Relaxed point defects in Rb2ZnCdH2Te2 (Pna21)

Each is one defect in a periodic cell, named by the atoms that it adds and removes. Nearby atoms may have rearranged, and its site needn't be the most stable one. Unless it was free, the lattice is the bulk crystal's, which may come from another functional.

One Zn vacancy (Cd8H16Rb16Te16Zn7), relaxed in r2SCAN+rVV10:
63
Lattice="7.7813 -9.0061 0 -7.7813 -9.0061 0 0 -18.0122 -12.7444" pbc="T T T"
Zn -2.168 -32.724 -12.691
Cd 2.079 -30.326 -12.685
Cd 5.904 -28.166 -12.739
Cd -1.931 -28.053 -12.732
H 1.919 -25.873 -11.138
H -1.882 -23.688 -11.123
H 5.745 -23.723 -11.086
H 1.983 -21.438 -10.951
H 1.993 -30.45 -10.898
H -1.875 -28.151 -10.927
H -1.97 -19.135 -10.932
Rb -3.256 -25.872 -9.974
Rb 0.626 -23.672 -9.967
Rb -3.106 -21.465 -9.95
Rb 4.593 -21.413 -9.959
Rb 0.711 -19.137 -9.987
Rb 0.736 -28.096 -9.946
Rb 4.43 -25.925 -9.939
Rb -7.264 -23.607 -9.926
Te -0.723 -25.967 -7.39
Te 3.17 -23.561 -7.369
Te -0.528 -21.292 -7.351
Te 3.322 -19.224 -7.378
Te -0.729 -16.985 -7.42
Te 3.155 -14.561 -7.417
Te -0.567 -12.268 -7.356
Te -4.443 -19.26 -7.343
Cd -1.944 -23.58 -6.36
Zn 1.989 -21.348 -6.361
Zn -1.913 -19.195 -6.382
Zn 5.832 -19.139 -6.393
Cd 1.934 -16.936 -6.363
Cd -1.933 -14.597 -6.362
Zn 1.963 -12.366 -6.382
Cd -5.833 -16.95 -6.338
H -1.899 -19.168 -4.769
H 1.965 -12.4 -4.766
H -1.96 -10.124 -4.78
H 2.012 -21.338 -4.75
H 1.913 -16.918 -4.569
H -1.903 -14.602 -4.564
H 5.81 -14.562 -4.567
H -5.847 -16.957 -4.543
Rb -0.608 -12.251 -3.665
Rb -0.717 -16.956 -3.559
Rb -4.586 -14.614 -3.573
Rb 3.343 -10.218 -3.574
Rb -0.524 -21.326 -3.524
Rb 3.19 -14.645 -3.55
Rb -4.482 -10.131 -3.499
Rb -0.749 -7.887 -3.528
Te 0.397 -14.506 -0.977
Te -3.14 -12.476 -1.005
Te 4.662 -12.54 -1.01
Te 0.761 -10.055 -1.023
Te 4.443 -7.841 -0.978
Te 0.612 -5.727 -0.991
Te -7.027 -9.972 -0.935
Te -3.343 -7.788 -0.895
H 1.266 -15.888 -0.591
Zn 1.924 -7.838 -0.01
Zn -1.904 -5.779 -0.001
Cd 1.91 -3.365 -0.016
